Relaxed structures: Cmce Ba5Sb4(201) on F-43m ScAuSn(110)

1 cell of Ba5Sb4(201) on 4 of ScAuSn(110), with [010] along [1-10]; the film is strained by +1.3% and +0.6% in the plane and −0.5% along its normal. The learned potential PET-MAD placed the film on the substrate, for up to three pairs of terminations. DFT then relaxed up to 6 Å on each side of the interface, with the rest of the substrate held and the rest of the film rigid, and the same atoms of each slab alone.

The interface (40 Au, 35 Ba, 28 Sb, 40 Sc and 40 Sn atoms), relaxed in r2SCAN+rVV10:
183
Lattice="-9.1215 0 0 -4.5607 -12.8997 0 0 0 56" pbc="T T F"
Sn -11.407 -12.77 6.517
Sn -6.846 -12.77 6.517
Sn -6.846 -6.32 6.517
Sn -2.285 -6.32 6.517
Sc -11.403 -9.619 6.848
Sc -6.842 -9.619 6.848
Au -9.123 -7.942 6.798
Au -4.562 -7.942 6.798
Sc -6.842 -3.17 6.848
Sc -2.281 -3.17 6.848
Au -9.123 -1.492 6.798
Au -4.562 -1.492 6.798
Sc -9.12 -12.895 9.014
Sc -4.559 -12.895 9.014
Au -11.401 -11.323 9.04
Au -6.84 -11.323 9.04
Sn -9.123 -9.696 9.025
Sn -4.562 -9.696 9.025
Sc -9.12 -6.445 9.014
Sc -4.559 -6.445 9.014
Au -6.84 -4.874 9.04
Au -2.279 -4.874 9.04
Sn -9.123 -3.246 9.025
Sn -4.562 -3.246 9.025
Sc -11.402 -9.675 11.312
Sc -6.841 -9.675 11.312
Au -9.121 -8.062 11.312
Au -4.561 -8.062 11.312
Sn -6.841 -6.45 11.312
Sn -2.28 -6.45 11.312
Sc -6.841 -3.225 11.312
Sc -2.28 -3.225 11.312
Au -9.121 -1.613 11.312
Au -4.561 -1.613 11.312
Sn -6.841 0 11.312
Sn -2.28 0 11.312
Au -11.402 -11.287 13.592
Au -6.841 -11.287 13.592
Sn -9.121 -9.675 13.592
Sn -4.561 -9.675 13.592
Sc -9.121 -6.45 13.592
Sc -4.561 -6.45 13.592
Au -6.841 -4.837 13.592
Au -2.28 -4.837 13.592
Sn -9.122 -3.225 13.592
Sn -4.561 -3.225 13.592
Sc -4.561 0 13.592
Sc 0 0 13.592
Sc -11.402 -9.675 15.873
Sc -6.841 -9.675 15.873
Au -9.121 -8.062 15.873
Au -4.561 -8.062 15.873
Sn -6.841 -6.45 15.873
Sn -2.28 -6.45 15.873
Sc -6.841 -3.225 15.873
Sc -2.28 -3.225 15.873
Au -9.121 -1.613 15.873
Au -4.561 -1.613 15.873
Sn -6.841 0 15.873
Sn -2.28 0 15.873
Au -11.402 -11.287 18.153
Au -6.841 -11.287 18.153
Sn -9.121 -9.675 18.153
Sn -4.561 -9.675 18.153
Sc -9.121 -6.45 18.153
Sc -4.561 -6.45 18.153
Au -6.841 -4.837 18.153
Au -2.28 -4.837 18.153
Sn -9.122 -3.225 18.153
Sn -4.561 -3.225 18.153
Sc -4.561 0 18.153
Sc 0 0 18.153
Sc -11.402 -9.675 20.433
Sc -6.841 -9.675 20.433
Au -9.121 -8.062 20.433
Au -4.561 -8.062 20.433
Sn -6.841 -6.45 20.433
Sn -2.28 -6.45 20.433
Sc -6.841 -3.225 20.433
Sc -2.28 -3.225 20.433
Au -9.121 -1.613 20.433
Au -4.561 -1.613 20.433
Sn -6.841 0 20.433
Sn -2.28 0 20.433
Au -11.402 -11.287 22.714
Au -6.841 -11.287 22.714
Sn -9.121 -9.675 22.714
Sn -4.561 -9.675 22.714
Sc -9.121 -6.45 22.714
Sc -4.561 -6.45 22.714
Au -6.841 -4.837 22.714
Au -2.28 -4.837 22.714
Sn -9.122 -3.225 22.714
Sn -4.561 -3.225 22.714
Sc -4.561 0 22.714
Sc 0 0 22.714
Au -9.127 -8.086 24.906
Sn -6.808 -6.543 24.883
Sc -11.395 -9.71 25.044
Sc -6.81 -9.715 25.018
Au -4.547 -8.086 24.989
Sn -2.323 -6.494 24.951
Sc -6.862 -3.172 24.973
Sc -2.301 -3.232 25.016
Au -9.128 -1.563 25.006
Au -4.568 -1.587 25.001
Sn -2.281 0 25.038
Sn -11.386 -12.867 25.071
Sc -9.121 -6.361 27.017
Au -6.889 -4.848 27.008
Sn -9.04 -9.556 27.225
Sn -9.294 -3.257 27.224
Sn -4.584 -3.287 27.228
Au -6.778 -11.257 27.272
Sn -4.497 -9.604 27.3
Au -2.368 -5.036 27.296
Au -11.298 -11.207 27.39
Sc -4.695 -6.53 27.496
Sc -4.505 -0.192 27.526
Sc -8.99 -0.099 27.534
Sb -7.287 -7.323 29.23
Sb -2.082 -0.111 29.444
Sb -6.717 -0.049 29.683
Ba -7.195 -3.471 29.806
Ba -10.864 -7.223 29.944
Ba -2.784 -3.309 30.101
Ba -8.687 -10.546 30.32
Ba -4.554 -9.953 30.632
Sb -4.978 -6.049 30.855
Ba -9.285 -0.598 32.31
Sb -9.556 -4.32 32.475
Sb -10.796 -9.367 32.672
Ba -7.694 -7.502 32.853
Ba -9.28 -12.512 33.379
Ba -6.048 -3.708 33.359
Sb -6.332 -10.703 33.661
Sb -2.618 -2.773 33.848
Ba -3.137 -6.458 33.921
Ba -12.361 -10.253 35.512
Sb -7.248 -1.031 35.591
Sb -6.245 -6.072 35.667
Ba -9.249 -4.33 36.051
Ba -1.677 -0.277 36.313
Ba -7.798 -9.128 36.577
Sb -9.789 -12.426 37.038
Sb -10.799 -7.39 36.964
Ba -4.678 -3.208 37.115
Ba -4.682 -6.947 38.679
Sb -5.229 -10.627 38.759
Sb -1.675 -2.776 38.839
Ba -7.794 -1.031 39.215
Ba -10.805 -9.884 39.483
Ba -9.243 -5.835 39.747
Sb -6.244 -4.084 40.125
Sb -7.257 -9.139 40.203
Ba -7.801 -12.816 40.286
Ba -3.239 -3.659 41.848
Sb -2.687 -7.338 41.927
Sb -10.806 -12.378 42.002
Ba -4.688 -10.636 42.387
Ba -6.238 -6.583 42.649
Ba -7.798 -2.535 42.913
Sb -1.678 -0.796 43.299
Sb -9.789 -5.832 43.373
Ba -9.239 -9.514 43.45
Ba -4.682 -0.354 45.014
Sb -5.294 -4.013 45.075
Sb -6.21 -9.137 45.156
Ba -3.267 -7.321 45.514
Ba -1.762 -3.283 45.747
Ba -4.569 -12.174 46.001
Ba -7.872 -6.298 46.557
Sb -7.246 -2.482 46.624
Sb -10.67 -10.271 46.683
Sb -10.921 -5.77 48.207
Ba -7.47 -9.99 48.262
Sb -2.71 -0.863 48.279
Ba -4.649 -4.126 48.669
Ba -10.706 -12.828 48.851
Ba -3.499 -8.568 49.319
Sb -4.953 -12.532 49.492
Sb -6.387 -6.867 49.508
Ba -9.225 -3.255 49.529

The strained slab of Cmce Ba5Sb4(201) alone (35 Ba and 28 Sb atoms), relaxed in r2SCAN+rVV10:
63
Lattice="-9.1215 0 0 -4.5607 -12.8997 0 0 0 33.6" pbc="T T F"
Ba -7.846 -3.582 6.72
Sb -6.166 -12.859 6.805
Sb -7.543 -7.189 6.841
Ba -9.086 -11.223 6.9
Ba -10.888 -6.921 7.389
Ba -3.287 -2.74 7.619
Ba -5.056 -9.749 8.009
Sb -5.189 -5.973 7.982
Sb -6.146 -1.109 8.066
Sb -10.943 -9.487 9.555
Sb -9.806 -4.371 9.668
Ba -9.188 -0.562 9.72
Ba -7.924 -7.591 10.268
Ba -6.197 -3.585 10.515
Ba -9.197 -12.42 10.731
Sb -6.258 -10.597 11.145
Ba -3.293 -6.513 11.227
Sb -2.652 -2.839 11.195
Ba -12.35 -10.225 12.825
Sb -7.237 -1.004 12.904
Sb -6.234 -6.044 12.98
Ba -9.238 -4.302 13.364
Ba -1.666 -0.25 13.627
Ba -7.787 -9.101 13.89
Sb -10.789 -7.362 14.277
Sb -9.778 -12.398 14.351
Ba -4.668 -3.181 14.428
Ba -4.672 -6.92 15.992
Sb -5.218 -10.6 16.072
Sb -1.664 -2.748 16.152
Ba -7.784 -1.003 16.529
Ba -10.794 -9.857 16.796
Ba -9.232 -5.807 17.06
Sb -6.234 -4.057 17.438
Sb -7.246 -9.111 17.517
Ba -7.79 -12.789 17.599
Sb -2.676 -7.31 19.24
Ba -3.229 -3.632 19.161
Sb -10.795 -12.351 19.315
Ba -4.678 -10.608 19.7
Ba -6.227 -6.556 19.962
Ba -7.787 -2.507 20.226
Sb -1.667 -0.769 20.612
Sb -9.778 -5.805 20.687
Ba -9.229 -9.487 20.763
Ba -4.672 -0.326 22.328
Sb -5.283 -3.985 22.388
Sb -6.199 -9.109 22.469
Ba -3.256 -7.293 22.828
Ba -1.752 -3.255 23.061
Ba -4.559 -12.147 23.314
Ba -7.861 -6.27 23.87
Sb -7.235 -2.454 23.937
Sb -10.659 -10.243 23.996
Sb -10.911 -5.743 25.521
Ba -7.46 -9.963 25.575
Sb -2.699 -0.836 25.592
Ba -4.638 -4.098 25.983
Ba -10.695 -12.801 26.165
Ba -3.489 -8.54 26.633
Sb -4.942 -12.504 26.805
Sb -6.376 -6.839 26.821
Ba -9.214 -3.228 26.842
